Relaxed crystal structures

Li2ZrI6 (P-31m), relaxed in r2SCAN+rVV10:
{"group": "P-31m", "cell": {"a": 7.225, "c": 6.61}, "sites": [["Li", "2d", "1/3", "2/3", 0.5], ["Zr", "1a", 0, 0, 0], ["I", "6k", 0.3269, 0, 0.2448]]}

Cs2ZrF6 (Fm-3m), relaxed in r2SCAN+rVV10:
{"group": "Fm-3m", "cell": {"a": 9.082}, "sites": [["Cs", "8c", 0.25, 0.25, 0.25], ["Zr", "4a", 0, 0, 0], ["F", "24e", 0.2213, 0, 0]]}

K2HfI6 (I4/m), relaxed in r2SCAN+rVV10:
{"group": "I4/m", "cell": {"a": 7.824, "c": 11.862}, "sites": [["K", "4d", 0, 0.5, 0.25], ["Hf", "2a", 0, 0, 0], ["I", "4e", 0, 0, 0.2411], ["I", "8h", 0.3089, 0.1894, 0]]}

Na2HfI6 (I4/m), relaxed in r2SCAN+rVV10:
{"group": "I4/m", "cell": {"a": 8.633, "c": 9.631}, "sites": [["Na", "4d", 0, 0.5, 0.25], ["Hf", "2a", 0, 0, 0], ["I", "4e", 0, 0, 0.2877], ["I", "8h", 0.3022, 0.142, 0]]}

K2HfI6 (C2/m), relaxed in r2SCAN+rVV10:
{"group": "I2/m", "cell": {"a": 8.165, "b": 8.049, "c": 11.139, "beta": 89.41}, "sites": [["K", "4i", 0.5095, 0, 0.2471], ["Hf", "2a", 0, 0, 0], ["I", "4i", 0.0818, 0, 0.2474], ["I", "8j", 0.2413, 0.2482, -0.0444]]}

K2HfBr6 (I4/m), relaxed in r2SCAN+rVV10:
{"group": "I4/m", "cell": {"a": 7.256, "c": 10.836}, "sites": [["K", "4d", 0, 0.5, 0.25], ["Hf", "2a", 0, 0, 0], ["Br", "4e", 0, 0, 0.2418], ["Br", "8h", 0.3013, 0.1947, 0]]}
